Relaxed structures from a DFT study of these cases:
- solid Os(C7H10)(C6H6) (C7H10 has SMILES CC1=CCCC=C1); molecular crystal, 4 formula units per primitive cell, hypothetical packing copied from the Ru analogue
- gaseous Os(C7H10)(C6H6) (C7H10 has SMILES CC1=CCCC=C1); 4 formula units per primitive cell, hypothetical packing copied from the Ru analogue

They can include metastable forms, forms that only their symmetry keeps from distorting, and reference structures, such as a clean host or a free molecule. Many lattices were held, and may come from another functional.

The crystal (Os(C7H10)(C6H6)), relaxed in rev-vdW-DF2 with the lattice free:
{"group": "P2_12_12_1", "cell": {"a": 7.765, "b": 10.925, "c": 12.207}, "sites": [["C", "4a", 0.0309, 0.3215, 0.444], ["C", "4a", 0.0554, 0.801, 0.1667], ["C", "4a", 0.0714, 0.8691, 0.9661], ["C", "4a", 0.0718, 0.8166, 0.8525], ["C", "4a", 0.1249, 0.4996, 0.0314], ["C", "4a", 0.1279, 0.4552, 0.9208], ["C", "4a", 0.1425, 0.0123, 0.1104], ["C", "4a", 0.1527, 0.9173, 0.2013], ["C", "4a", 0.1692, 0.9751, 0.9977], ["C", "4a", 0.1706, 0.7081, 0.477], ["C", "4a", 0.1773, 0.6656, 0.5874], ["C", "4a", 0.219, 0.4377, 0.115], ["C", "4a", 0.229, 0.3514, 0.8941], ["H", "4a", 0.0419, 0.2752, 0.2714], ["H", "4a", 0.0517, 0.582, 0.0505], ["H", "4a", 0.0551, 0.2767, 0.6666], ["H", "4a", 0.0566, 0.5038, 0.857], ["H", "4a", 0.085, 0.7836, 0.4551], ["H", "4a", 0.0963, 0.9564, 0.2766], ["H", "4a", 0.0978, 0.7097, 0.6496], ["H", "4a", 0.1027, 0.8866, 0.7904], ["H", "4a", 0.1237, 0.2504, 0.4681], ["H", "4a", 0.1449, 0.7222, 0.1605], ["H", "4a", 0.1679, 0.7423, 0.8457], ["H", "4a", 0.1935, 0.1028, 0.1322], ["H", "4a", 0.2106, 0.1035, 0.7214], ["H", "4a", 0.2165, 0.4722, 0.1991], ["H", "4a", 0.2381, 0.3206, 0.8094], ["H", "4a", 0.2433, 0.0275, 0.9377], ["Os", "4a", 0.1008, 0.5109, 0.4772]]}

A free molecule (13 C, 16 H and 1 Os atoms), relaxed in rev-vdW-DF2:
30
pbc="F F F"
H -1.952 2.21 1.242
H -2.186 1.335 2.771
H -2.939 0.719 1.278
H 1.646 -1.74 2.759
H 2.598 -1.557 1.279
H 2.644 0.74 1.594
H 1.663 0.574 3.056
H 0.463 -2.652 0.619
H -1.42 -2.06 -2.461
H 1.082 -2.1 -2.506
H -2.629 0.122 -2.076
H 2.404 0.038 -2.292
H -1.324 2.28 -1.939
H 1.178 2.219 -1.977
H 0.571 2.042 1.185
H -1.761 -1.592 1.256
C -2.038 1.205 1.684
C 1.68 -1.214 1.785
C 1.705 0.312 1.981
C 0.474 -1.602 0.94
C -0.86 -1.126 -2.404
C 0.559 -1.145 -2.434
C -1.541 0.109 -2.164
C 1.315 0.062 -2.293
C -0.806 1.335 -2.108
C 0.613 1.298 -2.134
C 0.53 0.945 1.246
C -0.821 -1.03 1.248
C -0.804 0.395 1.414
Os -0.046 -0.119 -0.547

A free molecule (13 C, 16 H and 1 Os atoms), relaxed in rev-vdW-DF2:
30
pbc="F F F"
H 2.66 -1.169 1.336
H 2.023 -2.821 1.484
H 1.398 -1.534 2.549
H -1.718 -2.738 -1.707
H -1.88 -1.137 -2.442
H 0.385 -1.134 -2.936
H 0.567 -2.72 -2.174
H -2.61 -0.905 -0.076
H -0.968 1.848 2.779
H -2.599 2.113 0.887
H 1.509 1.866 2.311
H -1.768 2.493 -1.464
H 2.336 2.169 -0.045
H 0.698 2.52 -1.927
H 2.008 -0.827 -1.086
H -1.083 -1.667 1.809
C 1.746 -1.752 1.527
C -1.316 -1.706 -1.686
C 0.188 -1.693 -2.006
C -1.554 -1.082 -0.318
C -0.602 2.031 1.767
C -1.528 2.188 0.696
C 0.797 2.04 1.502
C -1.056 2.405 -0.642
C 1.267 2.219 0.168
C 0.336 2.421 -0.903
C 0.953 -1.038 -0.863
C -0.715 -1.467 0.798
C 0.69 -1.439 0.507
Os -0.164 0.517 0.155
